Relaxed structures: R-3m KLaO2(0001) on Fm-3m K2O(111)

4 cells of KLaO2(0001) on 3 of K2O(111), with [11-20] along [1-21]; the film is strained by +4.7% and +4.7% in the plane and −3.6% along its normal. The learned potential PET-MAD placed the film on the substrate, for up to three pairs of terminations. DFT then relaxed up to 6 Å on each side of the interface, with the rest of the substrate held and the rest of the film rigid, and the same atoms of each slab alone.

The interface (42 K, 12 La and 39 O atoms), relaxed in r2SCAN+rVV10:
93
Lattice="0 7.7545 0 -6.7156 -3.8772 0 0 0 50.4" pbc="T T F"
K -6.714 1.284 7.566
K -2.237 1.284 7.566
K -4.475 5.161 7.566
O -4.477 2.579 8.612
O 0 2.579 8.612
O -2.238 6.456 8.612
K -4.474 -0.004 9.519
K -6.713 3.873 9.519
K -2.235 3.873 9.519
K -4.479 2.581 11.344
K -0.002 2.581 11.344
K -2.241 6.459 11.344
O -4.474 -0.002 12.258
O -6.713 3.875 12.258
O -2.236 3.875 12.258
K -4.477 -2.585 13.154
K -2.239 1.292 13.154
K 0 5.17 13.154
K -4.477 0 14.982
K 0 0 14.982
K -2.239 3.877 14.982
O -4.477 -2.585 15.896
O -2.239 1.292 15.896
O 0 5.17 15.896
K -2.239 -1.292 16.81
K -4.477 2.585 16.81
K 0 2.585 16.81
K -4.477 -2.585 18.637
K -2.239 1.292 18.637
K 0 5.17 18.637
O -4.486 2.567 19.549
O -0.014 2.602 19.549
O -2.218 6.468 19.547
K -4.51 -0.03 20.435
K -6.673 3.871 20.437
K -2.252 3.922 20.434
K -2.506 -1.058 22.43
K -0.067 2.248 22.437
K -4.15 2.709 22.433
K -0.003 5.177 22.442
O -4.737 -0.103 23.149
O -2.212 4.168 23.142
O -6.492 3.715 23.152
K -4.489 -2.565 24.72
K -1.041 -0.574 25.322
K -4.53 1.208 25.323
K -1.235 3.328 25.331
O -3.373 -0.597 27.097
O -0.061 1.332 27.095
O -3.388 3.239 27.093
O -0.035 5.201 27.051
La -5.636 -0.634 28.199
La -5.611 3.268 28.197
La -2.287 5.216 28.199
La -2.274 1.324 28.257
O -4.513 -2.553 29.33
O -1.152 -0.626 29.34
O -4.525 1.329 29.34
O -1.145 3.272 29.34
K -3.394 -0.614 31.187
K -0.036 1.325 31.187
K -3.394 3.263 31.187
K -0.036 5.202 31.187
O -5.632 -0.614 33.039
O -2.274 1.324 33.039
O -5.632 3.263 33.039
O -2.274 5.202 33.039
La -4.512 -2.553 34.16
La -1.155 -0.614 34.16
La -4.512 1.325 34.16
La -1.155 3.263 34.16
O -3.394 -0.615 35.281
O -0.036 1.324 35.281
O -3.394 3.262 35.281
O -0.036 5.201 35.281
K -5.632 -0.614 37.133
K -2.275 1.325 37.133
K -5.632 3.263 37.133
K -2.275 5.202 37.133
O -1.214 -0.618 38.941
O -1.214 3.259 38.941
O -4.43 -2.557 39.015
O -4.43 1.32 39.015
La -0.019 1.324 40.012
La -0.019 5.201 40.012
La -3.412 -0.619 40.208
La -3.412 3.258 40.208
O -5.712 -0.618 41.098
O -5.712 3.259 41.098
O -2.126 1.326 41.309
O -2.126 5.203 41.309
K -0.994 3.266 42.809
K -0.994 7.143 42.809

The strained slab of R-3m KLaO2(0001) alone (12 K, 12 La and 24 O atoms), relaxed in r2SCAN+rVV10:
48
Lattice="0 7.7545 0 -6.7156 -3.8772 0 0 0 30.72" pbc="T T F"
K -1.33 -0.614 6.747
K -1.33 3.264 6.747
O -0.219 1.325 8.181
O -0.219 5.202 8.181
O -3.311 -0.613 8.425
O -3.311 3.264 8.425
La -5.614 -0.611 9.314
La -5.614 3.266 9.314
La -2.297 1.326 9.523
La -2.297 5.203 9.523
O -4.613 -2.553 10.493
O -4.613 1.325 10.493
O -1.091 -0.613 10.576
O -1.091 3.264 10.576
K -3.401 -0.614 12.389
K -0.043 1.324 12.389
K -3.401 3.263 12.389
K -0.043 5.202 12.389
O -5.639 -0.615 14.24
O -2.281 1.324 14.24
O -5.639 3.263 14.24
O -2.281 5.201 14.24
La -4.519 -2.553 15.361
La -1.161 -0.614 15.361
La -4.519 1.324 15.361
La -1.161 3.263 15.361
O -3.401 -0.615 16.482
O -0.043 1.323 16.482
O -3.401 3.262 16.482
O -0.043 5.2 16.482
K -5.639 -0.614 18.334
K -2.281 1.324 18.334
K -5.639 3.263 18.334
K -2.281 5.202 18.334
O -1.221 -0.618 20.143
O -1.221 3.259 20.143
O -4.436 -2.557 20.216
O -4.436 1.32 20.216
La -0.026 1.324 21.214
La -0.026 5.201 21.214
La -3.419 -0.619 21.41
La -3.419 3.258 21.41
O -5.719 -0.619 22.3
O -5.719 3.259 22.3
O -2.132 1.325 22.511
O -2.132 5.202 22.511
K -1.001 3.266 24.011
K -1.001 7.143 24.011
